Relaxed structures: Pmmn CuTe(001) on Pa-3 PdSb2(100)

10 cells of CuTe(001) on 3 of PdSb2(100), with [100] along [010]; the film is strained by +1.6% and −2.2% in the plane and +0.2% along its normal. The learned potential PET-MAD placed the film on the substrate, for up to three pairs of terminations. DFT then relaxed up to 6 Å on each side of the interface, with the rest of the substrate held and the rest of the film rigid, and the same atoms of each slab alone.

The strained slab of Pmmn CuTe(001) alone (40 Cu and 40 Te atoms), relaxed in r2SCAN+rVV10:
80
Lattice="6.4948 0 0 0 19.4844 0 0 0 24" pbc="T T F"
Te 0.128 0.653 6.574
Te 3.376 0.653 6.574
Te 0.128 4.55 6.574
Te 3.376 4.55 6.574
Te 0.128 8.447 6.574
Te 3.376 8.447 6.574
Te 0.128 12.344 6.574
Te 3.376 12.344 6.574
Te 0.128 16.241 6.574
Te 3.376 16.241 6.574
Cu 0.128 2.602 8.258
Cu 3.376 2.602 8.258
Cu 0.128 6.498 8.258
Cu 3.376 6.498 8.258
Cu 0.128 10.395 8.258
Cu 3.376 10.395 8.258
Cu 0.128 14.292 8.258
Cu 3.376 14.292 8.258
Cu 0.128 18.189 8.258
Cu 3.376 18.189 8.258
Cu 1.752 0.653 8.711
Cu 4.999 0.653 8.711
Cu 1.752 4.55 8.711
Cu 4.999 4.55 8.711
Cu 1.752 8.447 8.711
Cu 4.999 8.447 8.711
Cu 1.752 12.344 8.711
Cu 4.999 12.344 8.711
Cu 1.752 16.241 8.711
Cu 4.999 16.241 8.711
Te 1.752 2.602 10.391
Te 5 2.602 10.391
Te 1.752 6.499 10.391
Te 5 6.499 10.391
Te 1.752 10.396 10.391
Te 5 10.396 10.391
Te 1.752 14.293 10.391
Te 5 14.293 10.391
Te 1.752 18.19 10.391
Te 5 18.19 10.391
Te 0.132 0.661 13.561
Te 3.38 0.661 13.561
Te 0.132 4.558 13.561
Te 3.38 4.558 13.561
Te 0.132 8.455 13.561
Te 3.38 8.455 13.561
Te 0.132 12.352 13.561
Te 3.38 12.352 13.561
Te 0.132 16.249 13.561
Te 3.38 16.249 13.561
Cu 0.141 2.609 15.254
Cu 3.388 2.609 15.254
Cu 0.141 6.506 15.254
Cu 3.388 6.506 15.254
Cu 0.141 10.402 15.254
Cu 3.388 10.402 15.254
Cu 0.141 14.299 15.254
Cu 3.388 14.299 15.254
Cu 0.141 18.196 15.254
Cu 3.388 18.196 15.254
Cu 1.761 0.656 15.705
Cu 5.008 0.656 15.705
Cu 1.761 4.553 15.705
Cu 5.008 4.553 15.705
Cu 1.761 8.45 15.705
Cu 5.008 8.45 15.705
Cu 1.761 12.347 15.705
Cu 5.008 12.347 15.705
Cu 1.761 16.244 15.705
Cu 5.008 16.244 15.705
Te 1.757 2.606 17.408
Te 5.004 2.606 17.408
Te 1.757 6.502 17.408
Te 5.004 6.502 17.408
Te 1.757 10.399 17.408
Te 5.004 10.399 17.408
Te 1.757 14.296 17.408
Te 5.004 14.296 17.408
Te 1.757 18.193 17.408
Te 5.004 18.193 17.408
